Relaxed structures: P63/mmc Hf3Al3C5(0001) on P63/mmc Ru(0001)

9 cells of Hf3Al3C5(0001) on 13 of Ru(0001), with [1-210] along [7-5-20]; the film is strained by −2.1% and −2.1% in the plane and +1.3% along its normal. The learned potential PET-MAD placed the film on the substrate, for up to three pairs of terminations. DFT then relaxed up to 6 Å on each side of the interface, with the rest of the substrate held and the rest of the film rigid, and the same atoms of each slab alone.

The interface (27 Al, 45 C, 27 Hf and 78 Ru atoms), relaxed in r2SCAN+rVV10:
177
Lattice="-2.6992 9.3502 0 -6.7479 -7.0126 0 0 0 38.4" pbc="T T F"
Ru -6.747 -5.455 6.705
Ru -5.397 -3.118 6.705
Ru -6.747 -0.78 6.705
Ru -4.048 -0.78 6.705
Ru -1.349 -0.78 6.705
Ru -8.097 1.557 6.705
Ru -5.397 1.557 6.705
Ru -2.698 1.557 6.705
Ru -6.747 3.895 6.705
Ru -4.048 3.895 6.705
Ru -1.349 3.895 6.705
Ru -5.397 6.232 6.705
Ru -2.698 6.232 6.705
Ru -6.748 -3.896 8.757
Ru -4.049 -3.896 8.757
Ru -8.097 -1.558 8.757
Ru -5.398 -1.558 8.757
Ru -2.699 -1.558 8.757
Ru -6.748 0.78 8.757
Ru -4.049 0.78 8.757
Ru -1.349 0.78 8.757
Ru -8.097 3.117 8.757
Ru -5.398 3.117 8.757
Ru -2.699 3.117 8.757
Ru -4.049 5.455 8.757
Ru -2.699 7.792 8.757
Ru -6.749 -5.455 10.908
Ru -5.399 -3.118 10.908
Ru -6.749 -0.78 10.908
Ru -4.049 -0.78 10.908
Ru -1.35 -0.78 10.908
Ru -8.098 1.557 10.908
Ru -5.399 1.557 10.908
Ru -2.7 1.557 10.908
Ru -6.749 3.895 10.908
Ru -4.049 3.895 10.908
Ru -1.35 3.895 10.908
Ru -5.399 6.232 10.908
Ru -2.7 6.232 10.908
Ru -5.4 3.125 13.041
Ru -6.749 -3.892 13.069
Ru -4.052 -3.878 13.056
Ru -8.101 -1.55 13.068
Ru -5.398 -1.544 13.07
Ru -2.695 -1.539 13.074
Ru -6.757 0.784 13.056
Ru -4.038 0.788 13.059
Ru -1.347 0.78 13.075
Ru -8.107 3.116 13.057
Ru -2.69 3.121 13.058
Ru -4.053 5.473 13.057
Ru -2.711 7.802 13.073
Ru -5.39 1.551 15.118
Ru -6.755 3.884 15.111
Ru -4.048 3.901 15.113
Ru -6.739 -5.473 15.199
Ru -5.404 -3.118 15.179
Ru -6.75 -0.785 15.185
Ru -4.045 -0.767 15.197
Ru -1.349 -0.782 15.246
Ru -8.102 1.533 15.177
Ru -2.678 1.563 15.182
Ru -1.342 3.896 15.18
Ru -5.416 6.241 15.165
Ru -2.714 6.228 15.193
Ru -5.395 3.117 17.143
Ru -4.046 -3.92 17.204
Ru -6.727 0.782 17.22
Ru -4.062 0.802 17.237
Ru -8.066 3.111 17.23
Ru -2.707 3.131 17.218
Ru -4.059 5.431 17.222
Ru -6.737 -3.893 17.263
Ru -8.091 -1.567 17.264
Ru -5.402 -1.564 17.26
Ru -2.723 -1.568 17.318
Ru -1.333 0.8 17.338
Ru -2.682 7.768 17.329
Al -6.801 -2.369 19.542
Al -1.398 -0.818 19.546
Al -5.929 -5.43 19.561
Al -3.628 -3.157 19.568
Al -4.59 -0.08 19.558
Al -7.703 0.767 19.567
Al -2.33 2.28 19.563
Al -5.458 3.082 19.594
Al -3.144 5.403 19.564
C -5.451 -3.66 20.522
C -3.196 -1.344 20.476
C -6.36 -0.555 20.522
C -0.967 1.004 20.469
C -4.115 1.765 20.51
C -7.266 2.582 20.506
C -1.847 4.112 20.523
C -4.983 4.9 20.515
C -2.744 7.246 20.476
Hf -7.265 -4.186 21.885
Hf -5.008 -1.871 21.887
Hf -8.143 -1.075 21.886
Hf -2.762 0.475 21.882
Hf -5.899 1.254 21.891
Hf -9.052 2.044 21.883
Hf -3.655 3.601 21.892
Hf -6.81 4.373 21.891
Hf -4.55 6.707 21.884
C -5.905 -5.493 23.215
C -3.652 -3.152 23.216
C -6.803 -2.376 23.217
C -1.405 -0.816 23.209
C -4.553 -0.039 23.216
C -7.706 0.742 23.215
C -2.305 2.296 23.216
C -5.454 3.078 23.221
C -3.204 5.418 23.217
Hf -5.455 -3.676 24.562
Hf -3.205 -1.34 24.559
Hf -6.354 -0.56 24.563
Hf -0.957 0.999 24.558
Hf -4.105 1.778 24.561
Hf -7.254 2.558 24.561
Hf -1.856 4.116 24.562
Hf -5.004 4.896 24.561
Hf -2.754 7.232 24.559
C -7.254 -4.197 25.922
C -5.005 -1.859 25.922
C -8.154 -1.08 25.922
C -2.756 0.478 25.922
C -5.905 1.257 25.922
C -9.054 2.037 25.922
C -3.656 3.595 25.922
C -6.805 4.374 25.922
C -4.555 6.712 25.922
Hf -5.904 -5.496 27.233
Hf -3.655 -3.158 27.233
Hf -6.804 -2.379 27.233
Hf -1.406 -0.821 27.233
Hf -4.555 -0.042 27.233
Hf -7.704 0.737 27.233
Hf -2.305 2.296 27.233
Hf -5.455 3.075 27.233
Hf -3.205 5.413 27.233
C -5.455 -3.677 28.628
C -3.206 -1.339 28.628
C -6.355 -0.56 28.628
C -0.956 0.998 28.628
C -4.106 1.777 28.628
C -7.255 2.556 28.628
C -1.856 4.115 28.628
C -5.005 4.894 28.628
C -2.756 7.231 28.628
Al -7.254 -4.195 29.551
Al -5.005 -1.858 29.551
Al -8.154 -1.078 29.551
Al -2.756 0.48 29.551
Al -5.905 1.259 29.551
Al -9.054 2.038 29.551
Al -3.655 3.597 29.551
Al -6.804 4.376 29.551
Al -4.555 6.713 29.551
C -7.254 -4.202 31.508
C -5.005 -1.864 31.508
C -8.154 -1.085 31.508
C -2.756 0.473 31.508
C -5.905 1.252 31.508
C -9.054 2.032 31.508
C -3.655 3.59 31.508
C -6.804 4.369 31.508
C -4.555 6.707 31.508
Al -5.455 -3.682 31.765
Al -3.205 -1.345 31.765
Al -6.354 -0.566 31.765
Al -0.956 0.993 31.765
Al -4.105 1.772 31.765
Al -7.254 2.551 31.765
Al -1.856 4.11 31.765
Al -5.005 4.889 31.765
Al -2.756 7.226 31.765

The strained slab of P63/mmc Hf3Al3C5(0001) alone (27 Al, 45 C and 27 Hf atoms), relaxed in r2SCAN+rVV10:
99
Lattice="-2.6992 9.3502 0 -6.7479 -7.0126 0 0 0 25.6" pbc="T T F"
Al -5.909 -5.499 6.738
Al -3.659 -3.162 6.739
Al -6.807 -2.383 6.74
Al -1.408 -0.823 6.739
Al -4.558 -0.045 6.741
Al -7.708 0.736 6.739
Al -2.307 2.292 6.739
Al -5.459 3.073 6.74
Al -3.209 5.41 6.739
C -5.458 -3.681 7.449
C -3.208 -1.343 7.446
C -6.358 -0.564 7.446
C -4.108 1.774 7.445
C -7.257 2.553 7.45
C -1.859 4.111 7.447
C -5.008 4.89 7.449
C -2.759 7.228 7.45
C -0.959 0.994 7.453
Hf -7.257 -4.201 9.012
Hf -5.008 -1.863 9.013
Hf -8.157 -1.083 9.012
Hf -2.758 0.475 9.013
Hf -5.909 1.254 9.012
Hf -9.057 2.034 9.012
Hf -3.659 3.592 9.012
Hf -6.808 4.371 9.012
Hf -4.558 6.708 9.012
C -5.907 -5.494 10.263
C -3.658 -3.156 10.262
C -6.806 -2.377 10.262
C -1.408 -0.819 10.262
C -4.557 -0.04 10.262
C -7.706 0.739 10.262
C -2.308 2.298 10.262
C -5.457 3.077 10.262
C -3.208 5.415 10.262
Hf -5.457 -3.675 11.636
Hf -3.208 -1.338 11.636
Hf -6.357 -0.559 11.636
Hf -0.958 1 11.637
Hf -4.107 1.779 11.636
Hf -7.256 2.558 11.636
Hf -1.858 4.116 11.636
Hf -5.007 4.896 11.636
Hf -2.758 7.233 11.636
C -7.256 -4.193 12.982
C -5.007 -1.855 12.982
C -8.156 -1.076 12.982
C -2.757 0.482 12.982
C -5.906 1.262 12.982
C -9.056 2.041 12.982
C -3.657 3.599 12.982
C -6.806 4.378 12.982
C -4.557 6.716 12.982
Hf -5.906 -5.492 14.292
Hf -3.657 -3.154 14.292
Hf -6.806 -2.375 14.292
Hf -1.407 -0.817 14.292
Hf -4.556 -0.038 14.292
Hf -7.705 0.742 14.292
Hf -2.307 2.3 14.292
Hf -5.456 3.079 14.292
Hf -3.207 5.417 14.292
C -5.457 -3.673 15.687
C -3.207 -1.335 15.687
C -6.356 -0.556 15.687
C -0.958 1.002 15.687
C -4.107 1.781 15.687
C -7.256 2.561 15.687
C -1.858 4.119 15.687
C -5.007 4.898 15.687
C -2.757 7.236 15.687
Al -7.256 -4.191 16.611
Al -5.007 -1.854 16.611
Al -8.156 -1.074 16.611
Al -2.757 0.484 16.611
Al -5.906 1.263 16.611
Al -9.055 2.042 16.611
Al -3.657 3.601 16.611
Al -6.806 4.38 16.611
Al -4.557 6.718 16.611
C -7.256 -4.198 18.567
C -5.006 -1.86 18.567
C -8.155 -1.081 18.567
C -2.757 0.477 18.567
C -5.906 1.257 18.567
C -9.055 2.036 18.567
C -3.657 3.594 18.567
C -6.806 4.373 18.567
C -4.557 6.711 18.567
Al -5.456 -3.678 18.825
Al -3.207 -1.34 18.825
Al -6.356 -0.561 18.825
Al -0.958 0.997 18.825
Al -4.107 1.776 18.825
Al -7.256 2.555 18.825
Al -1.857 4.114 18.825
Al -5.007 4.893 18.825
Al -2.757 7.231 18.825
